Relaxed structures: amorphous Si50La35Zr15 oxynitride with 8% N

A learned potential made each cell by melting and quenching, and DFT then relaxed it at 0 K.

A cell of the glass, with its volume free (La13N5O58Si18Zr5), relaxed in r2SCAN+rVV10:
99
Lattice="11.1914 0 0 0 11.1914 0 0 0 11.1914" pbc="T T T"
O 1.094 8.603 0.073
O 9.855 2.408 0.364
O 2.619 5.441 0.409
Si 7.822 6.386 0.409
O 3.764 10.298 0.892
O 1.496 0.218 1.005
Si 10.803 3.631 0.965
O 6.335 6.744 1.134
O 3.676 7.724 1.116
O 1.053 2.975 1.348
O 6.554 0.593 1.398
O 8.909 7.02 1.403
La 7.834 9.392 1.357
Si 3.201 6.238 1.633
Zr 2.257 9.174 1.634
O 9.422 10.824 1.598
La 7.72 2.81 1.667
Si 1.423 1.534 1.983
O 9.954 4.232 2.193
O 4.446 5.514 2.419
Si 6.002 5.929 2.567
O 7.17 4.85 2.704
O 2.057 6.759 2.744
O 2.764 1.688 2.901
O 0.497 9.221 2.927
La 4.751 0.228 3.022
O 5.999 9.363 2.958
O 0.347 1.239 3.159
O 5.844 2.304 3.342
La 9.436 6.043 3.553
O 2.859 9.794 3.586
O 8.36 1.818 3.829
O 8.329 8.646 3.767
O 6.253 6.892 3.872
La 9.736 11.109 3.93
Si 6.737 8.459 4.072
Si 1.403 9.466 4.247
Si 1.687 6.48 4.34
Si 6.875 1.903 4.502
N 0.401 5.496 4.699
Zr 1.747 1.581 4.77
O 6.429 0.405 5.029
O 3.171 6.048 4.988
O 1.539 8.021 5.049
O 0.707 10.659 5.113
O 3.374 0.625 5.496
O 0.135 2.304 5.593
O 2.49 3.461 5.585
O 6.333 8.672 5.628
O 6.851 3.053 5.661
N 8.585 5.316 5.961
Si 3.254 4.812 6.11
Zr 0.442 4.133 6.304
O 10.073 7.668 6.417
N 8.962 10.965 6.457
Si 7.937 3.848 6.556
O 4.734 4.774 6.688
Zr 6.806 10.42 6.755
O 9.059 2.713 6.992
Si 9.553 6.289 7.036
La 6.348 6.485 7.046
O 2.29 9.923 6.975
Si 3.373 11.156 7.001
La 3.115 7.865 7.131
O 2.142 5.432 7.162
La 10.89 9.682 7.274
O 4.824 10.459 7.297
Si 8.767 1.105 7.481
O 7.129 1.044 7.799
O 10.573 5.257 7.787
O 7.195 4.215 7.982
N 3.043 1.133 8.155
O 0.839 3.183 8.181
O 7.124 8.84 8.162
O 8.558 6.749 8.312
La 5.293 2.604 8.592
O 4.787 7.201 8.566
O 1.315 7.714 8.706
O 9.658 1.125 8.836
Si 2.106 2.386 8.801
O 3.194 3.58 9.131
Si 8.311 8.214 9.067
O 0.838 10.323 9.32
O 9.56 9.148 9.353
La 9.187 3.567 9.49
La 1.557 5.316 9.598
O 3.128 9.365 9.649
Si 1.534 8.928 9.751
O 1.556 1.709 10.183
Zr 3.011 0.253 10.412
N 4.778 1.117 10.419
O 7.248 1.994 10.494
O 7.606 7.624 10.455
La 5.131 8.475 10.473
O 6.729 10.325 10.55
La 10.513 0.184 10.794
O 10.925 4.599 10.85
Si 6.324 0.688 10.958
O 7.905 4.906 11.025

A cell of the glass, with its volume free (La13N5O60Si18Zr6), relaxed in r2SCAN+rVV10:
102
Lattice="11.3 0 0 0 11.3 0 0 0 11.3" pbc="T T T"
O 2.317 8.009 0.077
O 2.236 11.054 0.118
O 7.748 4.563 0.309
O 5.135 7.228 0.287
La 11.063 7.63 0.367
O 3.878 2.515 0.509
O 1.814 4.53 0.604
Si 0.727 0.013 0.707
Si 0.217 4.185 0.828
Zr 3.392 6.391 1.019
O 7.173 10.146 1.062
O 10.687 5.423 1.39
O 0.219 9.852 1.354
La 5.962 3.597 1.542
O 8.888 7.413 1.757
O 0.178 3.008 1.888
La 2.822 9.491 1.919
O 7.995 1.243 2.007
O 1.135 0.626 2.247
O 4.028 4.909 2.192
La 6.588 7.913 2.178
Zr 8.726 5.466 2.292
O 1.607 7.027 2.252
Si 7.247 11.164 2.327
O 6.745 5.687 2.454
O 4.143 7.726 2.593
O 5.613 11.272 2.698
O 8.647 3.515 2.933
Si 0.377 1.867 2.977
O 10.181 1.198 3.198
Si 8.698 2.012 3.481
O 8.028 10.242 3.456
Si 1.324 7.202 3.826
La 10.697 10.035 3.756
O 5.772 3.569 3.921
O 11.006 7.367 3.986
O 3.387 10.658 3.993
O 7.282 1.48 4.231
O 1.759 8.761 4.237
Si 4.869 11.25 4.16
O 1.199 2.352 4.251
La 4.278 5.36 4.396
O 8.949 5.874 4.392
O 6.787 7.727 4.586
O 1.937 6.126 4.825
Si 6.122 2.386 4.934
O 4.887 1.32 4.974
Si 9.795 7.063 5.066
O 5.518 10.06 5.074
O 9.306 2.282 5.192
O 9.313 8.634 5.218
Zr 7.515 9.644 5.415
O 3.305 3.588 5.45
Si 2.031 2.638 5.65
Zr 3.42 9.16 5.567
O 10.708 11.274 5.633
Si 6.315 7.219 6.071
N 4.634 7.539 6.08
Si 9.557 0.962 6.174
O 8.183 0.01 6.319
O 2.445 1.192 6.275
O 6.56 2.856 6.414
O 6.516 5.666 6.464
O 10.194 6.556 6.55
O 1.016 3.272 6.737
La 8.65 4.298 6.691
O 7.167 8.308 6.986
La 1.082 5.569 7.139
O 3.626 10.389 7.077
O 2.375 7.971 7.184
Si 3.312 0.646 7.53
O 3.454 5.559 7.47
Si 3.8 7.149 7.54
O 9.653 1.609 7.655
La 5.123 4.088 8.143
O 10.533 4.262 8.203
N 4.55 1.515 8.298
La 7.213 1.39 8.42
La 8.981 8.395 8.747
O 2.254 0.363 8.797
N 7.533 3.722 8.865
La 0.293 2.028 8.969
N 4.375 7.669 8.991
O 7.827 10.565 9.171
La 2.315 9.209 9.398
Si 10.525 5.145 9.569
O 6.332 5.819 9.64
O 0.539 6.09 9.553
O 10.954 8.842 9.718
O 2.404 2.88 9.823
N 9.106 6.032 9.774
Si 7.755 4.972 10.012
Si 5.612 7.245 10.019
O 6.88 8.292 10.108
Zr 3.889 0.998 10.274
O 4.396 10.269 10.367
Zr 6.414 10.303 10.512
O 5.983 1.028 10.579
O 10.87 3.857 10.657
O 3.996 4.924 10.723
O 11.159 0.872 11.011
Si 3.004 3.703 11.07

A cell of the glass, with its volume free (La13N5O60Si19Zr5), relaxed in r2SCAN+rVV10:
102
Lattice="11.1787 0 0 0 11.1787 0 0 0 11.1787" pbc="T T T"
Si 9.21 5.843 0.002
Si 0.3 3.592 0.158
O 10.662 5.033 0.236
N 3.454 9.004 0.174
O 9.63 7.4 0.348
Si 5.147 9.011 0.292
O 3.353 2.107 0.408
O 5.724 7.484 0.385
O 6.163 3.53 0.543
Si 7.808 3.591 0.635
Si 3.218 3.63 0.864
La 5.915 1.121 1.02
O 10.795 2.403 0.999
O 1.608 4.102 1.043
N 8.032 5.236 1.022
O 1.25 8.089 1.382
Si 2.908 8.106 1.472
O 5.772 9.956 1.494
O 3.178 6.526 1.61
O 8.254 2.48 1.735
Zr 0.841 6.04 1.996
La 5.566 5.841 2.307
O 3.744 3.922 2.363
La 10.6 9.212 2.364
O 10.505 6.928 2.804
Zr 9.984 2.571 2.906
O 3.479 8.78 2.882
O 10.477 0.489 3.148
O 10.753 4.363 3.058
O 1.655 10.628 3.075
O 7.085 7.342 3.18
O 7.122 0.645 3.32
O 1.117 2.177 3.479
O 1.882 5.774 3.706
Si 0.771 0.618 3.827
La 6.765 9.476 3.801
Si 3.033 10.042 3.79
O 3.953 0.18 3.912
Zr 2.252 3.773 4.016
O 6.474 4.899 4.099
La 8.683 5.857 4.07
O 9.133 9.191 4.214
O 8.687 2.654 4.472
Si 7.534 1.502 4.633
O 0.499 8.755 4.558
O 3.708 3.003 5.017
O 6.189 2.172 5.268
Si 10.256 8.843 5.341
O 3.042 9.292 5.254
O 0.903 0.42 5.388
Zr 4.417 1.211 5.673
La 1.541 6.941 5.71
O 8.155 0.453 5.755
O 10.072 7.266 5.832
O 5.629 10.691 5.843
O 1.589 4.43 5.881
La 5.75 4.533 6.133
O 7.029 8.499 6.092
O 3.991 6.402 6.383
O 8.09 5.222 6.512
O 10.291 9.788 6.653
Si 3.243 9.591 6.866
Si 6.156 9.59 6.909
O 3.185 0.018 7.104
Zr 0.229 0.26 7.289
Si 8.165 0.531 7.382
O 1.247 2.251 7.424
Si 1.202 3.88 7.383
O 4.588 2.284 7.502
O 2.026 8.713 7.505
N 4.681 8.869 7.487
La 8.545 7.338 7.61
O 11.007 4.625 7.718
Si 4.655 7.16 7.652
O 7.213 1.823 7.803
N 9.65 1.027 8.031
O 6.165 6.661 7.997
N 7.256 10.366 8.02
La 8.956 3.734 8.121
O 2.439 4.385 8.421
Si 5.848 2.33 8.555
O 6.238 3.909 8.622
O 3.882 6.567 9.024
O 10.448 8.159 9.101
O 1.025 11.131 9.138
La 2.801 1.635 9.243
Si 2.769 5.484 9.604
O 8.652 5.828 9.626
Si 7.162 10.161 9.715
O 5.327 1.51 9.816
La 1.539 8.706 9.829
O 0.66 2.89 9.965
O 8.07 8.798 9.979
O 5.658 9.751 10.093
La 6.126 5.652 10.16
O 1.573 6.335 10.184
O 8.573 3.113 10.426
Si 9.626 8.583 10.4
La 9.999 0.974 10.455
O 7.736 0.173 10.637
O 3.666 4.608 10.731
O 10.325 9.841 11.15

A cell of the glass, with its volume free (La13N5O60Si18Zr6), relaxed in r2SCAN+rVV10:
102
Lattice="11.0939 0 0 0 11.0939 0 0 0 11.0939" pbc="T T T"
O 0.242 2.877 0.07
O 1.123 10.68 0.148
O 3.733 0.197 0.292
O 6.6 5.312 0.3
O 5.956 2.014 0.533
O 2.054 5.001 0.458
N 4.561 8.705 0.556
Si 9.797 3.156 0.7
O 9.922 4.722 1.197
La 6.066 10.542 1.286
La 10.671 9.063 1.388
O 9.352 2.23 1.932
O 4.23 6.424 1.908
O 1.983 8.725 1.868
La 1.898 0.923 2.021
Si 5.492 2.517 2.016
O 9.049 6.988 2.009
Si 4.75 7.974 2.042
O 4.302 3.583 2.108
O 8.267 10.696 2.248
O 10.814 0.195 2.403
O 6.35 8.044 2.366
Si 9.34 0.759 2.647
Si 9.711 5.626 2.619
La 2.317 5.123 2.846
O 5.134 1.143 2.933
O 0.973 3.028 2.873
O 6.776 3.098 2.854
La 6.15 5.413 2.852
O 8.533 4.814 3.39
O 11.087 5.868 3.434
O 4.074 8.576 3.407
Si 2.438 8.876 3.456
O 10.407 8.692 3.763
La 8.135 8.656 3.877
N 2.141 10.44 3.899
O 8.932 1.207 4.154
O 1.94 7.61 4.425
Si 0.608 2.974 4.462
Zr 8.142 3.088 4.504
Si 5.022 1.14 4.634
O 4.162 5.072 4.577
O 0.801 1.389 4.916
O 6.48 6.729 4.931
O 5.556 10.71 4.95
N 3.435 1.5 5.045
O 10.235 3.364 5.025
O 1.768 3.889 5.131
Si 2.16 0.415 5.164
O 9.061 6.822 5.164
Zr 11.052 7.423 5.296
N 5.934 2.398 5.44
O 7.953 10.217 5.644
Zr 3.677 3.561 5.829
Si 7.721 6.195 5.827
O 7.847 4.593 5.975
La 3.921 7.018 6.106
La 10.006 0.476 6.234
Si 6.482 10.3 6.246
O 10.233 9.034 6.414
O 3.673 9.278 6.449
O 8.297 2.126 6.546
O 1.704 10.947 6.672
Si 6.723 2.004 6.925
O 0.147 6.137 6.908
O 6.112 8.932 7.021
O 6.272 0.433 7.317
O 7.617 6.842 7.312
N 3.351 4.858 7.421
Si 2.478 9.645 7.416
La 9.929 4.195 7.49
O 1.562 8.302 7.507
O 10.825 2.091 7.779
O 3.674 2.261 7.841
Si 6.442 7.686 8.008
Si 9.94 9.148 8.003
O 5.09 6.885 8.248
O 8.475 9.867 8.331
O 6.475 2.653 8.382
O 10.911 10.312 8.544
Si 3.51 3.707 8.617
O 9.943 7.705 8.688
O 2.902 10.295 8.895
Zr 0.789 6.995 8.999
O 8.189 4.938 9.135
La 1.03 0.986 9.199
La 4.853 0.969 9.449
O 0.237 5.002 9.518
O 6.975 8.123 9.488
O 2.187 3.275 9.583
O 4.684 3.953 9.746
Si 7.757 9.574 9.764
O 2.552 7.617 9.901
Zr 6.95 3.781 10.1
O 6.66 10.694 10.118
Si 1.169 4.144 10.544
La 4.339 6.259 10.515
O 8.707 2.89 10.667
La 8.819 6.634 10.663
O 0.037 7.432 10.844
Zr 2.758 9.414 10.944
O 8.688 9.175 10.996

A cell of the glass, with its volume free (La12N6O59Si19Zr6), relaxed in r2SCAN+rVV10:
102
Lattice="11.3562 0 0 0 11.3562 0 0 0 11.3562" pbc="T T T"
O 1.246 7.77 0.018
Si 9.648 5.709 0.27
La 10.766 9.442 0.322
O 8.068 10.038 0.344
O 4.283 2.424 0.435
Si 1.966 6.381 0.501
O 7.361 2.936 0.568
O 3.605 6.746 0.733
N 6.494 5.556 0.847
O 9.707 7.159 1.086
O 10.911 0.186 1.24
Si 0.366 1.563 1.227
O 5.135 11.106 1.335
Si 7.467 4.258 1.541
O 9.063 4.719 1.478
O 2.247 10.1 1.461
O 5.463 8.338 1.694
O 1.994 1.258 1.759
N 1.459 5.551 1.863
Zr 6.613 10.038 1.859
O 4.111 4.591 2.177
O 10.953 2.466 2.277
Zr 5.194 6.492 2.341
La 5.303 1.943 2.447
O 10.416 9.102 2.628
Si 2.359 11.183 2.611
Si 9.539 7.759 2.668
Si 2.702 5.055 2.888
O 8.009 8.345 2.914
O 6.931 3.783 2.965
O 7.31 0.301 3.174
La 11.069 4.52 3.233
O 3.642 0.09 3.586
O 3.332 6.432 3.66
O 9.765 6.534 3.676
O 1.147 11.278 3.739
La 10.079 0.253 3.759
O 2.023 3.994 3.881
O 6.359 6.684 3.976
N 6.142 9.541 4.171
Si 7.064 8.122 4.306
N 2.283 8.997 4.448
O 4.603 2.657 4.516
Si 7.027 10.938 4.673
Si 2.792 7.455 4.892
Si 1.266 10.179 5.044
O 11.173 2.047 5.147
La 2.48 2.088 5.175
Zr 4.227 9.91 5.215
O 8.846 3.327 5.313
O 11.077 10.133 5.417
O 8.475 10.861 5.351
O 5.906 0.328 5.571
O 4.193 7.883 5.593
O 1.642 6.597 5.652
O 7.923 8.031 5.651
La 6.524 2.724 5.764
N 10.984 4.716 5.799
La 8.67 5.874 5.792
Si 10.343 3.163 5.981
O 2.248 11.006 6.113
Si 0.334 6.073 6.493
O 10.463 7.14 6.648
O 6.872 4.78 7.142
O 2.236 3.268 7.193
O 4.433 10.024 7.2
La 9.83 9.484 7.388
O 7.796 1.568 7.541
O 4.625 2.024 7.485
O 10.217 2.821 7.611
O 0.914 9.061 7.805
Si 3.579 3.096 8.054
O 0.833 5.843 8.052
Zr 2.647 10.046 8.142
La 6.023 0.023 8.342
Si 9.229 1.629 8.308
O 4.439 4.505 8.305
O 10.082 0.291 8.376
Si 6.059 4.736 8.497
O 7.934 9.757 8.898
Zr 0.998 7.554 9.217
O 2.895 8.373 9.26
La 0.568 3.843 9.352
O 6.042 6.037 9.509
O 2.941 2.874 9.573
O 6.5 3.586 9.568
O 10.6 8.37 9.642
O 8.933 2.388 9.78
N 3.054 11.163 9.785
O 6.638 1.061 10.248
Si 7.333 9.412 10.343
O 5.767 9.787 10.256
Si 7.396 2.431 10.364
O 2.122 5.504 10.449
O 8.522 5.642 10.444
Si 7.077 6.307 10.764
O 7.344 7.852 10.803
Zr 2.832 1.352 10.982
La 4.256 4.558 10.986
O 10.98 5.203 10.963
O 0.821 2.1 11.105
La 3.803 9.162 11.343

A cell of the glass, with its volume free (La13N5O58Si18Zr5), relaxed in r2SCAN+rVV10:
99
Lattice="11.1257 0 0 0 11.1257 0 0 0 11.1257" pbc="T T T"
O 9.864 10.86 0.027
O 1.41 0.269 0.125
O 0.339 5.764 0.109
O 8.517 4.435 0.252
La 4.806 2.93 0.404
La 6.763 7.161 0.431
O 5.384 9.126 0.412
O 9.103 7.039 0.491
O 0.388 3.059 0.631
Si 1.472 9.871 0.732
La 2.38 6.6 0.961
Zr 10.973 1.238 1.113
O 2.886 4.03 1.145
O 4.344 0.413 1.211
O 6.106 4.973 1.2
O 2.899 9.36 1.3
Si 4.455 9.954 1.413
Si 7.546 4.372 1.594
O 7.22 2.805 1.837
Si 1.464 3.538 1.8
Zr 10.285 6.027 1.759
O 0.45 10.156 2.021
O 0.492 7.645 2.066
O 0.876 4.822 2.638
O 8.429 5.227 2.617
N 1.568 2.114 2.733
O 6.77 0.575 2.888
O 3.922 6.797 2.895
O 6.504 7.58 2.859
Si 10.915 8.849 2.86
O 9.308 8.853 2.912
O 10.198 1.369 3.006
O 4.702 9.483 2.97
O 4.943 2.683 3.058
Si 6.483 2.111 3.171
Si 5.001 7.9 3.359
La 3.376 0.569 3.707
O 10.335 6.414 3.856
La 8.559 10.895 3.874
Si 0.406 1.815 3.964
La 4.266 4.728 4.339
O 7.356 2.708 4.421
O 0.273 9.103 4.373
La 8.246 6.996 4.502
N 0.994 0.596 4.925
O 0.002 3.105 4.865
O 6.511 5.165 4.882
O 5.141 0.742 5
O 4.968 7.841 5.011
Zr 0.206 5.199 5.159
O 2.711 9.69 5.188
O 7.028 9.718 5.286
Si 1.164 10.132 5.264
Si 7.548 4.028 5.389
O 2.247 5.213 5.444
O 9.042 4.662 5.486
O 8.968 0.743 6.006
Si 5.924 8.772 5.971
O 9.233 9.077 6.265
O 10.981 6.96 6.382
Si 5.008 0.29 6.52
O 4.487 3.634 6.498
O 6.861 7.56 6.661
O 0.693 9.543 6.791
O 3.542 0.977 6.932
O 7.34 3.468 6.915
Si 10.539 8.4 6.9
N 4.949 9.735 6.93
La 9.964 2.665 7.059
O 0.255 4.453 7.16
La 3.037 8.365 7.225
Zr 7.978 10.679 7.194
N 6.254 0.847 7.567
La 2.434 4.125 7.635
Zr 5.722 2.941 7.945
Si 6.751 7.629 8.317
Si 2.865 0.954 8.425
O 1.395 1.629 8.365
O 10.423 8.384 8.524
O 2.754 6.301 8.63
N 5.097 7.485 8.635
O 7.247 9.188 8.623
O 9.133 0.391 8.748
O 2.797 10.474 8.816
O 9.315 3.873 8.992
O 4.639 4.549 9.071
O 7.661 6.62 9.173
La 0.306 10.43 9.186
O 4.008 1.773 9.319
Si 4.275 6.158 9.308
La 10.034 6.231 9.505
La 5.345 10.39 9.507
O 6.833 3.036 9.812
Si 8.387 3.341 10.172
Si 8.652 0.47 10.35
O 7.137 0.157 10.601
O 1.074 8.832 10.715
O 9.087 1.996 10.847
O 4.305 6.388 10.909
